Orthorhombic YCd4 from first principles

This crystal was modelled from YGa4 (P21/m; itself a constructed crystal) by replacing Ga by Cd.

How was it computed?
The geometry is from PBEsol (our DFT code, 420 eV cutoff) under symmetry constraints. Values from the hybrid HSE06 (our DFT code) and the machine-learned potential PET-OMat-S follow a separate relaxation.

Computing times, on virtual CPUs of a shared AMD EPYC server
Method | k-points | One run
PBEsol (our DFT code) | 8×8×3 | 68 s on 1 CPU
v2-sregTM (VASP) | 8×8×3 | not given
r2SCAN (our DFT code) | 8×8×3 | 82 s on 1 CPU
HSE06 (our DFT code) | 8×8×3 | 56 s on 12 CPUs
PET-OMat-S | n/a | under 1 s on 1 CPU
One run is the wall time to compute the 10-atom cell from scratch, at fixed geometry with those k-points, plus any analysis of its bands, orbitals and charges, which differs between methods.

An atom moved by 0.8 Å as the cell relaxed, so its bonds may not be those that it was built with. The cell's proportions changed by 47% as it relaxed. PBEsol: This metal's shear constants change too much with the k-mesh or smearing to give. HSE06 tends to make a metal's bands too wide and its moments too large, so a GGA is often nearer to measurement. The density of states is a broadened average over interpolated bands, and can be 20% or more from the value at the Fermi level itself.

Where are the atoms?
The crystal is orthorhombic (Pmma). Its primitive cell in extended XYZ format, in Å:
10
Lattice="3.4083 0 -0.2619 0 4.8959 0 -2.3872 0 13.5498" pbc="T T T"
Cd -0.946 1.224 9.994
Cd 1.967 3.672 3.294
Cd -0.734 1.224 12.754
Cd 1.755 3.672 0.534
Cd 2.085 1.224 4.828
Cd -1.064 3.672 8.46
Cd 0.574 1.224 7.476
Cd 0.447 3.672 5.812
Y 0.164 1.224 2.13
Y 0.857 3.672 11.158

What does the calculation predict?
Property | PBEsol | HSE06 | PET-OMat-S
Formation energy (eV/atom) | −0.233 | −0.254 | −0.212
Volume per atom (Å³) | 22.30 | 23.63 | 23.91
Bulk modulus (GPa) | 64 | n/a | 51
Density of states at E_F (states/eV per atom) | 0.49 | 0.37 | n/a
Highest phonon at Γ (cm⁻¹) | 172 | n/a | 160

It has no band gap in PBEsol, and the states at the Fermi level are mainly Y d and Cd p. It has none in HSE06 either.

What is known of its stability?
At 0 K, PBEsol finds no imaginary vibration at the zone centre, though PET-OMat-S finds it unstable, with imaginary vibration in a supercell of 80 atoms (down to 25i cm⁻¹).